Relaxed structures from a DFT study of Cl on Zr's site in free-standing monolayer ZrNCl (β)

They can include metastable forms and reference structures, such as a clean host or a free molecule. Learned potentials proposed many of the starting structures, and made any amorphous part.

A slab (Cl55N54Zr53, charge +2, net moment 1 μB), relaxed in r2SCAN+rVV10:
162
Lattice="16.2167 9.3627 0 -16.2167 9.3627 0 0 0 22" pbc="T T F"
Cl 0.201 2.377 7.154
Cl 14.254 8.25 7.522
Cl -1.819 5.179 7.611
Cl 5.43 5.226 7.639
Cl 1.829 5.297 7.592
Cl -10.758 8.283 7.623
Cl -7.171 8.288 7.64
Cl -3.6 8.318 7.636
Cl -0.013 8.387 7.623
Cl 3.608 8.377 7.64
Cl -12.564 11.44 7.635
Cl -8.975 11.442 7.64
Cl 12.47 11.358 7.596
Cl 7.238 14.52 7.65
Cl 1.856 17.639 7.585
Cl -5.389 5.109 7.658
Cl 9.054 5.252 7.683
Cl 7.247 8.339 7.678
Cl 9.022 11.397 7.701
Cl -5.39 11.46 7.656
Cl -1.818 11.506 7.662
Cl 1.77 11.512 7.668
Cl 5.399 11.46 7.662
Cl -3.627 14.622 7.701
Cl -0.069 14.626 7.67
Cl 3.569 14.565 7.667
Cl 10.952 8.415 7.842
Zr -1.385 1.228 8.588
Zr 0.009 16.768 9.345
Zr -3.571 4.117 9.404
Zr 0.05 4.243 9.357
Zr 3.615 4.18 9.405
Zr -8.986 7.26 9.425
Zr -5.388 7.258 9.427
Zr -1.801 7.314 9.404
Zr 1.809 7.338 9.407
Zr 5.382 7.297 9.44
Zr -10.78 10.377 9.424
Zr -7.199 10.379 9.436
Zr -3.607 10.41 9.441
Zr -0.012 10.448 9.441
Zr 3.576 10.448 9.448
Zr -9.024 13.506 9.442
Zr 3.625 16.627 9.423
N -0.036 0.153 9.512
Zr 8.967 7.263 9.495
Zr -14.313 10.417 9.466
Zr 7.153 10.416 9.465
Zr -5.423 13.493 9.465
Zr 5.401 13.529 9.451
Zr 9.006 13.508 9.461
Zr -1.815 13.551 9.468
Zr 1.774 13.584 9.481
Zr -3.628 16.588 9.545
Zr 10.708 10.41 9.56
N -1.696 2.949 9.774
N 1.776 3.175 9.798
N 0.005 6.304 9.842
N -10.776 6.224 9.887
N -7.177 6.202 9.896
N -3.582 6.182 9.861
N 7.193 6.242 9.911
N 3.591 6.263 9.875
N -12.542 9.296 9.854
N -8.982 9.336 9.887
N -5.388 9.341 9.895
N -1.805 9.388 9.889
N 1.782 9.412 9.893
N 5.374 9.379 9.911
N 10.826 12.408 9.942
N -10.811 12.478 9.878
N -7.213 12.468 9.905
N -3.604 12.504 9.925
N -0.03 12.538 9.929
N 3.576 12.526 9.921
N 7.214 12.481 9.924
N 1.713 15.682 9.927
N 8.974 9.375 9.954
N 13.234 9.626 10.048
N -5.385 15.598 9.968
N -1.849 15.682 9.956
N 13.442 10.065 11.12
N -3.532 4.094 11.532
N -0.044 4.226 11.498
N -14.23 10.492 11.502
N 3.592 4.168 11.563
N -8.965 7.255 11.593
N -5.37 7.254 11.588
N -1.813 7.302 11.565
N 1.793 7.319 11.577
N 5.378 7.285 11.602
N 8.975 7.261 11.637
N -10.782 10.393 11.59
N -7.194 10.38 11.604
N -3.608 10.415 11.61
N 3.579 10.433 11.618
N 7.171 10.403 11.637
N -0.017 10.451 11.61
N -9.027 13.512 11.605
N -5.435 13.505 11.632
N 5.417 13.515 11.618
N 9.058 13.48 11.626
N -1.829 13.592 11.635
N 1.787 13.581 11.641
N 3.649 16.599 11.574
N -0.003 16.746 11.554
N 12.529 7.426 11.737
N 10.858 10.254 11.707
Zr -1.705 3.149 11.938
Zr 1.798 3.079 12.003
Zr -3.572 6.223 12.024
Zr 3.571 6.236 12.046
Zr 0.002 6.286 12.024
Zr -10.843 12.459 12.046
Zr -10.779 6.239 12.067
Zr -7.179 6.223 12.065
Zr 7.144 6.213 12.081
Zr -9.004 9.339 12.064
Zr -5.397 9.341 12.065
Zr 8.916 9.344 12.115
Zr -12.619 9.368 12.064
Zr -1.805 9.381 12.061
Zr 1.782 9.393 12.067
Zr 5.351 9.366 12.084
Zr -7.244 12.442 12.078
Zr 10.844 12.446 12.094
Zr -3.621 12.475 12.092
Zr -0.001 12.526 12.092
Zr 3.592 12.515 12.087
Zr 7.2 12.488 12.092
Zr -5.487 15.537 12.12
Zr -1.829 15.616 12.09
Zr 1.868 15.687 12.116
Cl -0.625 18.07 12.455
Zr 12.332 9.111 12.933
Cl -0.148 2.094 13.635
Cl 3.603 2.104 13.849
Cl -5.325 5.147 13.831
Cl -1.792 5.184 13.781
Cl 1.751 5.202 13.803
Cl 5.367 5.194 13.847
Cl -10.739 8.297 13.844
Cl -7.164 8.287 13.85
Cl -3.586 8.303 13.837
Cl -0.022 8.335 13.839
Cl -3.487 2.158 13.864
Cl -8.963 5.181 13.862
Cl -14.168 8.227 13.886
Cl 3.564 8.327 13.854
Cl 7.121 8.31 13.876
Cl -9.009 11.425 13.855
Cl -5.408 11.429 13.865
Cl 5.395 11.446 13.876
Cl 9.041 11.415 13.882
Cl -1.815 11.484 13.864
Cl 1.773 11.48 13.871
Cl -7.255 14.522 13.88
Cl -3.651 14.581 13.871
Cl 3.636 14.552 13.868
Cl -0.057 14.713 13.866
Cl 10.389 8.185 14.131
Cl 13.576 8.409 14.846

A slab (Cl55N54Zr53, charge +2, net moment 1 μB), relaxed in r2SCAN+rVV10:
162
Lattice="16.2167 9.3627 0 -16.2167 9.3627 0 0 0 22" pbc="T T F"
Cl 0 2.176 7.774
Cl -14.333 8.275 7.774
Cl 14.333 8.276 7.774
Cl -3.618 2.088 7.9
Cl 3.618 2.089 7.899
Cl 0 14.549 7.899
Cl -9.004 5.199 7.961
Cl -5.384 5.183 7.973
Cl -1.798 5.162 7.971
Cl 1.799 5.162 7.97
Cl 5.384 5.183 7.973
Cl 9.004 5.199 7.96
Cl -10.847 8.34 7.97
Cl -7.214 8.321 7.968
Cl -3.599 8.318 7.968
Cl 0 8.329 7.96
Cl 3.599 8.318 7.968
Cl 7.214 8.321 7.968
Cl 10.848 8.34 7.971
Cl -9.036 11.434 7.973
Cl 9.036 11.434 7.973
Cl -5.404 11.45 7.968
Cl -1.797 11.472 7.973
Cl 1.797 11.472 7.973
Cl 5.404 11.45 7.968
Cl -3.57 14.588 7.971
Cl 3.571 14.587 7.971
Zr -1.792 1.035 9.519
Zr 1.792 1.035 9.519
Zr 0 16.656 9.519
N 0 0 9.696
Zr 0 4.154 9.718
Zr -12.62 7.286 9.718
Zr -9 7.274 9.746
Zr -1.8 7.294 9.746
Zr 1.8 7.295 9.746
Zr 9 7.274 9.746
Zr 12.62 7.286 9.719
Zr -5.417 13.52 9.746
Zr 5.417 13.52 9.746
Zr -3.582 4.145 9.765
Zr 3.583 4.146 9.765
Zr -7.189 4.151 9.753
Zr 7.189 4.151 9.753
Zr -5.395 7.277 9.756
Zr 5.396 7.277 9.756
Zr -10.835 10.393 9.765
Zr -7.217 10.397 9.756
Zr -3.604 10.415 9.756
Zr 0 10.425 9.753
Zr 3.604 10.415 9.756
Zr 7.217 10.397 9.756
Zr 10.836 10.392 9.766
Zr -1.799 13.551 9.765
Zr 1.799 13.551 9.765
N -1.775 3.013 10.221
N 1.775 3.013 10.221
N -5.37 3.1 10.22
N 5.37 3.101 10.22
N -10.82 6.247 10.193
N -7.196 6.23 10.21
N -3.588 6.22 10.215
N 0 6.231 10.193
N 3.588 6.22 10.215
N 7.196 6.23 10.21
N 10.82 6.247 10.193
N -12.72 9.394 10.221
N -9.036 9.361 10.215
N -5.405 9.363 10.215
N -1.797 9.379 10.21
N 1.798 9.379 10.21
N 5.406 9.363 10.215
N 9.036 9.361 10.215
N 12.721 9.394 10.222
N -7.223 12.48 10.21
N -3.592 12.508 10.215
N 0 12.525 10.22
N 3.592 12.508 10.215
N 7.224 12.48 10.21
N -1.722 15.682 10.221
N 1.722 15.682 10.221
N -1.349 0.781 11.801
N 1.352 0.781 11.801
N -0.001 17.166 11.8
N -7.166 4.138 11.916
N -3.529 4.126 11.922
N 3.529 4.126 11.922
N 7.167 4.138 11.916
N 0 4.185 11.872
N -12.592 7.271 11.872
N -8.994 7.264 11.907
N -5.387 7.273 11.92
N -1.794 7.305 11.907
N 1.794 7.305 11.907
N 5.387 7.274 11.919
N 8.994 7.265 11.907
N 12.592 7.27 11.872
N -10.879 10.356 11.922
N -7.224 10.391 11.919
N -3.605 10.424 11.919
N 3.606 10.424 11.92
N 7.225 10.392 11.92
N 10.88 10.356 11.922
N 0 10.451 11.916
N -5.429 13.52 11.907
N 5.429 13.52 11.907
N -1.808 13.607 11.922
N 1.808 13.607 11.922
Cl 0 0.001 12.372
Zr -5.362 3.096 12.373
Zr -1.708 3.106 12.376
Zr 1.71 3.106 12.376
Zr 5.362 3.096 12.372
Zr -10.776 6.222 12.365
Zr -7.183 6.227 12.375
Zr -3.58 6.237 12.376
Zr 3.581 6.237 12.376
Zr 7.183 6.226 12.375
Zr 10.776 6.222 12.365
Zr 0 6.282 12.365
Zr -12.673 9.29 12.376
Zr -9.025 9.346 12.376
Zr 9.025 9.345 12.376
Zr 12.672 9.29 12.376
Zr -5.405 9.363 12.379
Zr -1.8 9.392 12.375
Zr 1.801 9.392 12.375
Zr 5.406 9.363 12.379
Zr -7.233 12.471 12.375
Zr -3.611 12.506 12.376
Zr 0 12.534 12.372
Zr 3.611 12.506 12.376
Zr 7.233 12.471 12.375
Zr -1.835 15.693 12.376
Zr 1.835 15.693 12.376
Cl -3.431 1.982 14.083
Cl 3.432 1.981 14.084
Cl -1.781 5.207 14.139
Cl 1.78 5.207 14.139
Cl -10.817 8.301 14.139
Cl 10.817 8.301 14.139
Cl -3.619 14.58 14.139
Cl 3.619 14.58 14.139
Cl 0 14.763 14.083
Cl 0 2.322 14.226
Cl -8.985 5.188 14.159
Cl -5.356 5.164 14.158
Cl 5.357 5.165 14.158
Cl 8.985 5.188 14.159
Cl -14.206 8.202 14.225
Cl 14.206 8.202 14.226
Cl -7.207 8.308 14.161
Cl -3.591 8.33 14.16
Cl 3.591 8.33 14.16
Cl 7.207 8.308 14.16
Cl 0 8.351 14.159
Cl -9.066 11.42 14.158
Cl 9.067 11.419 14.158
Cl -5.418 11.451 14.16
Cl -1.794 11.505 14.158
Cl 1.794 11.505 14.158
Cl 5.418 11.451 14.161

A slab (Cl55N54Zr53, charge +2, net moment 1 μB), relaxed in r2SCAN+rVV10:
162
Lattice="16.2167 9.3627 0 -16.2167 9.3627 0 0 0 22" pbc="T T F"
Cl -1.837 17.389 7.506
Cl -3.678 2.202 7.764
Cl 0.002 2.172 7.837
Cl 8.964 5.184 7.934
Cl 7.229 8.332 7.949
Cl 10.835 8.338 7.915
Cl -5.441 11.406 7.947
Cl -3.667 14.496 7.895
Cl 0.011 14.514 7.946
Cl 3.649 14.543 7.934
Cl 3.528 2.116 8.009
Cl -8.953 5.187 7.961
Cl -5.354 5.204 8.001
Cl 1.758 5.237 7.971
Cl 5.37 5.205 7.965
Cl -10.825 8.322 7.954
Cl -7.212 8.306 7.965
Cl -3.598 8.281 7.982
Cl -0.02 8.295 7.978
Cl 3.614 8.328 7.959
Cl -9.059 11.433 7.964
Cl -1.813 11.408 7.951
Cl 1.821 11.424 7.951
Cl 5.459 11.436 7.955
Cl 9.086 11.467 7.971
Cl -1.83 5.053 8.089
Cl 1.604 17.781 8.053
Zr 14.278 10.044 8.823
Zr 7.168 4.149 9.749
Zr 8.982 7.26 9.718
Zr 3.636 10.411 9.749
Zr 7.234 10.404 9.748
Zr 10.841 10.39 9.725
Zr -5.453 13.479 9.719
Zr -1.821 13.478 9.721
Zr 1.842 13.493 9.74
Zr 5.437 13.519 9.745
Zr -3.655 16.541 9.661
Zr 3.628 16.628 9.745
Zr 1.808 1.081 9.842
Zr -7.194 4.167 9.772
Zr 0.045 4.23 9.795
Zr 3.595 4.189 9.778
Zr -3.659 4.257 9.835
Zr -9.015 7.277 9.757
Zr -5.443 7.319 9.77
Zr -1.799 7.331 9.794
Zr 1.83 7.326 9.758
Zr 5.408 7.29 9.751
Zr -10.848 10.393 9.77
Zr -7.254 10.397 9.753
Zr -3.627 10.403 9.753
Zr 0.012 10.42 9.755
Zr 0.023 16.485 9.788
N 12.813 9.376 10.036
N -1.878 15.572 10.11
N -1.8 2.614 10.168
N -5.32 3.133 10.235
N 5.363 3.123 10.224
N 1.723 3.22 10.227
N -7.197 6.227 10.232
N 7.195 6.238 10.199
N 0.019 6.264 10.244
N 3.6 6.26 10.224
N -12.651 9.348 10.185
N -9.042 9.352 10.219
N -5.432 9.372 10.22
N -1.806 9.371 10.225
N 1.818 9.389 10.213
N 5.442 9.368 10.211
N 9.073 9.371 10.18
N 15.891 9.461 10.162
N -7.254 12.469 10.2
N -3.635 12.469 10.187
N 0.003 12.484 10.196
N 3.646 12.475 10.202
N 7.258 12.48 10.215
N -5.445 15.566 10.154
N 1.865 15.559 10.153
N 5.438 15.584 10.199
N -3.627 6.264 10.256
N -2.171 2.316 11.264
N 12.55 7.298 11.799
Cl 15.394 9.58 11.811
N -0.001 16.37 11.802
N 1.89 1.161 11.861
N -7.131 4.13 11.935
N 3.558 4.171 11.94
N 7.171 4.16 11.917
N -12.576 7.261 11.879
N -8.994 7.272 11.925
N -5.423 7.307 11.944
N 1.811 7.323 11.927
N 5.406 7.286 11.92
N 9 7.279 11.879
N -10.847 10.395 11.929
N -7.242 10.403 11.924
N -3.62 10.409 11.918
N 0.004 10.419 11.919
N 3.638 10.403 11.919
N 7.262 10.389 11.909
N 10.934 10.359 11.853
N -5.443 13.511 11.886
N -1.824 13.508 11.884
N 1.831 13.495 11.907
N 5.452 13.505 11.913
N -3.472 4.209 12.012
N -0.219 4.188 11.963
N -1.804 7.31 11.953
Zr 12.68 9.246 12.289
Zr 9.052 9.341 12.346
Zr -5.441 15.575 12.336
Zr -1.787 15.585 12.342
Zr -5.351 3.098 12.394
Zr 1.765 3.093 12.422
Zr 5.362 3.105 12.391
Zr -7.219 6.242 12.4
Zr 7.193 6.233 12.374
Zr -3.636 6.342 12.418
Zr 0.03 6.344 12.396
Zr 3.609 6.252 12.397
Zr -12.687 9.348 12.399
Zr -9.051 9.357 12.394
Zr -5.442 9.401 12.396
Zr -1.803 9.422 12.397
Zr 1.828 9.409 12.388
Zr 5.435 9.364 12.382
Zr -7.249 12.48 12.376
Zr -3.625 12.494 12.364
Zr 0.011 12.513 12.366
Zr 3.633 12.489 12.382
Zr 7.238 12.472 12.383
Zr 1.81 15.604 12.385
Zr 5.407 15.598 12.379
Zr -1.725 3.514 13.141
Cl 10.841 8.321 14.097
Cl 14.223 8.266 14.131
Cl 9.125 11.398 14.146
Cl -3.65 14.577 14.119
Cl 1.884 17.596 14.103
Cl 3.571 2.103 14.199
Cl -5.346 5.174 14.188
Cl 5.388 5.212 14.175
Cl 9.001 5.215 14.15
Cl 1.744 5.255 14.173
Cl -10.796 8.301 14.169
Cl -7.21 8.319 14.184
Cl 3.619 8.334 14.175
Cl 7.25 8.321 14.153
Cl -3.626 8.372 14.193
Cl 0.013 8.372 14.182
Cl 12.704 11.285 14.18
Cl -9.035 11.448 14.175
Cl 1.82 11.446 14.171
Cl 5.465 11.426 14.168
Cl -5.429 11.463 14.167
Cl -1.817 11.464 14.164
Cl -0.026 14.529 14.171
Cl 3.65 14.527 14.164
Cl 7.259 14.532 14.173
Cl -0.004 2.217 14.36
Cl -1.818 5.537 14.494

A slab (Cl55N54Zr53, charge +2, net moment 3 μB), relaxed in r2SCAN+rVV10:
162
Lattice="16.2167 9.3627 0 -16.2167 9.3627 0 0 0 22" pbc="T T F"
Cl 0.112 2.207 7.246
Cl -5.404 5.141 7.537
Cl -1.807 5.175 7.5
Cl 1.82 5.234 7.493
Cl 5.423 5.205 7.532
Cl -7.2 8.307 7.529
Cl -3.604 8.33 7.516
Cl -0.004 8.367 7.509
Cl 3.61 8.354 7.525
Cl -12.59 11.432 7.522
Cl -8.998 11.446 7.542
Cl 12.512 11.421 7.463
Cl -5.398 11.469 7.544
Cl -1.807 11.503 7.549
Cl 5.402 11.461 7.549
Cl 7.214 14.543 7.542
Cl -1.91 17.616 7.457
Cl 1.812 17.667 7.517
Cl 9.053 5.246 7.572
Cl -10.822 8.317 7.551
Cl 7.248 8.334 7.562
Cl 9.027 11.41 7.581
Cl 1.783 11.504 7.555
Cl -3.608 14.627 7.601
Cl -0.042 14.63 7.586
Cl 3.562 14.596 7.574
Cl 10.946 8.404 7.694
Zr -1.556 1.135 8.797
Zr -3.592 4.145 9.286
Zr 0.035 4.22 9.256
Zr 3.613 4.165 9.303
Zr -8.996 7.271 9.323
Zr -5.4 7.274 9.307
Zr -1.802 7.311 9.285
Zr 1.81 7.32 9.294
Zr 5.393 7.289 9.323
Zr -14.406 10.394 9.283
Zr -10.801 10.395 9.339
Zr -7.206 10.395 9.325
Zr -3.608 10.412 9.322
Zr -0.003 10.437 9.325
Zr 3.59 10.434 9.33
Zr 7.18 10.411 9.347
Zr -9.017 13.515 9.336
Zr 5.403 13.529 9.34
Zr 9.004 13.512 9.342
Zr 0 16.74 9.316
Zr -12.606 7.282 9.353
Zr 8.988 7.276 9.378
Zr 10.761 10.417 9.435
Zr -5.413 13.515 9.356
Zr -1.81 13.539 9.358
Zr 1.786 13.571 9.378
Zr -3.612 16.632 9.446
N -0.061 0.105 9.581
N -1.732 3.021 9.703
N 1.782 3.126 9.728
N -3.591 6.212 9.741
N 0.004 6.278 9.73
N -10.796 6.237 9.79
N -7.189 6.216 9.781
N 3.594 6.246 9.762
N 7.198 6.241 9.797
N -9 9.35 9.785
N -12.615 9.364 9.797
N -5.399 9.354 9.777
N -1.803 9.386 9.77
N 1.792 9.394 9.776
N 5.388 9.371 9.791
N 9 9.373 9.838
N 10.824 12.433 9.825
N -10.817 12.477 9.787
N -7.21 12.482 9.797
N -3.606 12.499 9.809
N -0.013 12.524 9.819
N 3.588 12.515 9.808
N 7.213 12.483 9.805
N 12.891 9.572 9.93
N -5.377 15.618 9.858
N -1.839 15.665 9.866
N 1.744 15.671 9.857
N 13.504 10.086 10.92
N -3.551 4.135 11.423
N -0.036 4.211 11.404
N -1.807 7.299 11.449
N -14.267 10.438 11.408
N 7.188 4.148 11.5
N 3.581 4.159 11.463
N -12.555 7.256 11.498
N -8.971 7.264 11.487
N -5.379 7.267 11.47
N 1.795 7.304 11.463
N 5.38 7.28 11.486
N 8.975 7.262 11.522
N -10.796 10.386 11.505
N -7.198 10.391 11.493
N -3.608 10.407 11.491
N -0.007 10.43 11.494
N 3.588 10.419 11.499
N 7.179 10.404 11.515
N -5.426 13.514 11.523
N -1.82 13.539 11.524
N 5.421 13.517 11.507
N 9.046 13.495 11.507
N 1.804 13.557 11.54
N 0.034 16.67 11.514
N 12.549 7.391 11.641
N 10.837 10.298 11.617
Zr -1.759 3.152 11.837
Zr 1.777 3.13 11.901
Zr -7.179 6.228 11.95
Zr -3.582 6.241 11.911
Zr 3.58 6.24 11.933
Zr -0.002 6.281 11.912
Zr -5.4 9.348 11.948
Zr -1.803 9.375 11.942
Zr 1.791 9.379 11.949
Zr -10.762 6.229 11.968
Zr 7.157 6.22 11.966
Zr -12.588 9.319 12.019
Zr -8.996 9.347 11.959
Zr 8.936 9.35 11.999
Zr 5.368 9.362 11.963
Zr -10.835 12.464 11.957
Zr -7.234 12.458 11.968
Zr -3.622 12.464 11.979
Zr 0.007 12.498 11.984
Zr 3.607 12.494 11.976
Zr 7.209 12.484 11.975
Zr 10.835 12.46 11.979
Zr -5.475 15.558 12.011
Zr -1.841 15.563 11.988
Zr 1.881 15.639 12.047
Cl -0.687 17.801 12.601
Zr 12.397 9.179 12.696
Cl -0.111 2.003 13.439
Cl 3.585 2.1 13.747
Cl -3.494 2.232 13.74
Cl -5.342 5.175 13.72
Cl -1.783 5.18 13.67
Cl 1.751 5.193 13.7
Cl 5.364 5.192 13.737
Cl -7.167 8.298 13.738
Cl -3.586 8.303 13.722
Cl -0.016 8.323 13.724
Cl 3.57 8.317 13.737
Cl -8.965 5.187 13.753
Cl -14.133 8.23 13.82
Cl -10.721 8.297 13.761
Cl 7.127 8.31 13.76
Cl -9.01 11.43 13.75
Cl -5.407 11.427 13.753
Cl 5.398 11.44 13.76
Cl 9.018 11.439 13.775
Cl -1.811 11.453 13.753
Cl 1.788 11.452 13.759
Cl -7.251 14.528 13.77
Cl 3.653 14.54 13.775
Cl -3.631 14.575 13.775
Cl -0.035 14.631 13.777
Cl 10.442 8.212 13.96
Cl 13.511 8.643 14.754

A slab (Cl55N54Zr53, net moment 1 μB), relaxed in r2SCAN+rVV10:
162
Lattice="16.2167 9.3627 0 -16.2167 9.3627 0 0 0 22" pbc="T T F"
Cl 0.056 2.204 7.332
Cl -5.405 5.15 7.523
Cl -1.822 5.226 7.478
Cl 5.423 5.215 7.523
Cl 1.818 5.258 7.48
Cl -10.772 8.291 7.506
Cl -7.184 8.314 7.511
Cl -3.607 8.349 7.505
Cl -0.006 8.381 7.499
Cl 3.613 8.355 7.517
Cl -12.597 11.435 7.534
Cl 5.412 11.445 7.536
Cl 12.531 11.43 7.478
Cl -8.988 11.455 7.524
Cl -5.395 11.482 7.536
Cl -1.813 11.505 7.541
Cl 1.785 11.49 7.542
Cl 7.234 14.525 7.519
Cl 3.581 14.556 7.546
Cl -1.894 17.616 7.467
Cl 1.834 17.635 7.5
Cl 9.058 5.254 7.566
Cl 7.255 8.332 7.555
Cl 9.037 11.4 7.575
Cl -3.611 14.632 7.603
Cl -0.045 14.596 7.564
Cl 10.952 8.403 7.691
Zr -1.627 1.082 8.977
Zr -3.59 4.152 9.289
Zr 0.014 4.209 9.257
Zr 3.59 4.161 9.317
Zr 7.19 4.153 9.339
Zr -8.991 7.27 9.312
Zr -5.398 7.281 9.309
Zr -1.802 7.312 9.29
Zr 1.803 7.312 9.302
Zr 5.392 7.283 9.331
Zr -10.811 10.38 9.326
Zr -7.208 10.405 9.326
Zr -3.608 10.423 9.328
Zr -0.003 10.438 9.33
Zr 3.594 10.426 9.333
Zr 5.412 13.519 9.336
Zr 9.014 13.505 9.341
Zr 3.618 16.624 9.33
Zr 0.012 16.752 9.297
Zr 9 7.28 9.39
Zr -14.385 10.4 9.38
Zr 7.198 10.402 9.353
Zr -5.408 13.536 9.367
Zr -1.809 13.554 9.364
Zr 1.787 13.567 9.373
Zr 12.624 7.312 9.479
Zr 10.807 10.405 9.456
N -0.025 0.057 9.593
N -1.764 3.092 9.702
N 1.763 3.168 9.73
N -3.596 6.233 9.741
N -0.002 6.292 9.731
N 5.397 3.115 9.775
N -10.769 6.218 9.769
N -7.183 6.216 9.769
N 7.198 6.242 9.796
N 3.591 6.25 9.764
N -12.568 9.295 9.755
N -8.994 9.351 9.77
N -5.399 9.366 9.772
N -1.805 9.394 9.769
N 1.791 9.392 9.775
N 5.396 9.367 9.788
N 9.016 9.369 9.842
N 10.824 12.434 9.825
N -7.208 12.492 9.793
N -3.607 12.508 9.811
N -0.015 12.52 9.815
N 3.595 12.502 9.798
N 7.221 12.473 9.798
N 1.753 15.643 9.836
N 10.844 6.271 9.867
N -1.831 15.661 9.87
N 12.873 9.545 9.955
N 13.582 10.18 10.941
N -3.578 4.163 11.437
N -0.066 4.211 11.416
N -14.228 10.49 11.431
N 7.186 4.149 11.501
N 3.585 4.163 11.475
N -8.969 7.271 11.476
N -5.389 7.282 11.471
N -1.811 7.307 11.455
N 1.791 7.3 11.471
N 5.379 7.276 11.493
N 8.972 7.26 11.532
N -10.793 10.394 11.49
N -7.203 10.399 11.492
N -3.609 10.414 11.496
N -0.006 10.426 11.498
N 3.591 10.408 11.5
N 7.182 10.399 11.519
N -5.425 13.521 11.531
N -1.815 13.535 11.531
N 1.81 13.537 11.537
N 5.423 13.508 11.502
N 9.035 13.505 11.506
N 0.051 16.65 11.51
N 3.667 16.592 11.48
N 10.816 10.327 11.628
N 12.569 7.344 11.662
Zr -1.786 3.136 11.824
Zr 1.768 3.072 11.916
Zr 5.366 3.099 11.941
Zr -10.77 6.235 11.949
Zr -7.186 6.237 11.939
Zr -3.587 6.249 11.911
Zr 3.571 6.226 11.936
Zr -0.012 6.258 11.91
Zr -9.01 9.352 11.945
Zr -5.406 9.358 11.943
Zr -1.804 9.375 11.94
Zr 1.79 9.368 11.946
Zr -5.387 3.114 11.981
Zr 7.157 6.219 11.965
Zr 8.945 9.348 12.007
Zr -12.631 9.366 11.967
Zr 5.372 9.355 11.959
Zr -7.238 12.465 11.962
Zr -3.619 12.475 11.98
Zr 0.011 12.498 11.979
Zr 3.61 12.488 11.966
Zr 7.21 12.483 11.969
Zr -5.463 15.569 12.024
Zr -1.818 15.571 11.992
Zr 1.9 15.636 12.026
Zr 12.443 9.233 12.549
Cl -0.645 17.833 12.553
Cl -0.19 2.063 13.512
Cl -5.37 5.203 13.733
Cl -1.812 5.209 13.685
Cl 1.748 5.203 13.717
Cl -10.715 8.296 13.747
Cl -7.173 8.308 13.743
Cl -3.596 8.319 13.735
Cl -0.019 8.327 13.735
Cl 3.615 2.104 13.772
Cl -3.568 2.257 13.762
Cl -8.971 5.192 13.755
Cl 5.372 5.197 13.751
Cl -14.106 8.183 13.826
Cl 3.571 8.318 13.75
Cl 7.123 8.31 13.774
Cl -9.007 11.431 13.754
Cl -5.41 11.429 13.764
Cl -1.809 11.449 13.765
Cl 1.791 11.441 13.769
Cl 5.399 11.433 13.768
Cl 8.996 11.452 13.789
Cl -7.254 14.526 13.784
Cl 3.664 14.513 13.775
Cl -3.625 14.554 13.799
Cl -0.024 14.613 13.789
Cl 10.463 8.233 13.93
Cl 13.514 8.669 14.668
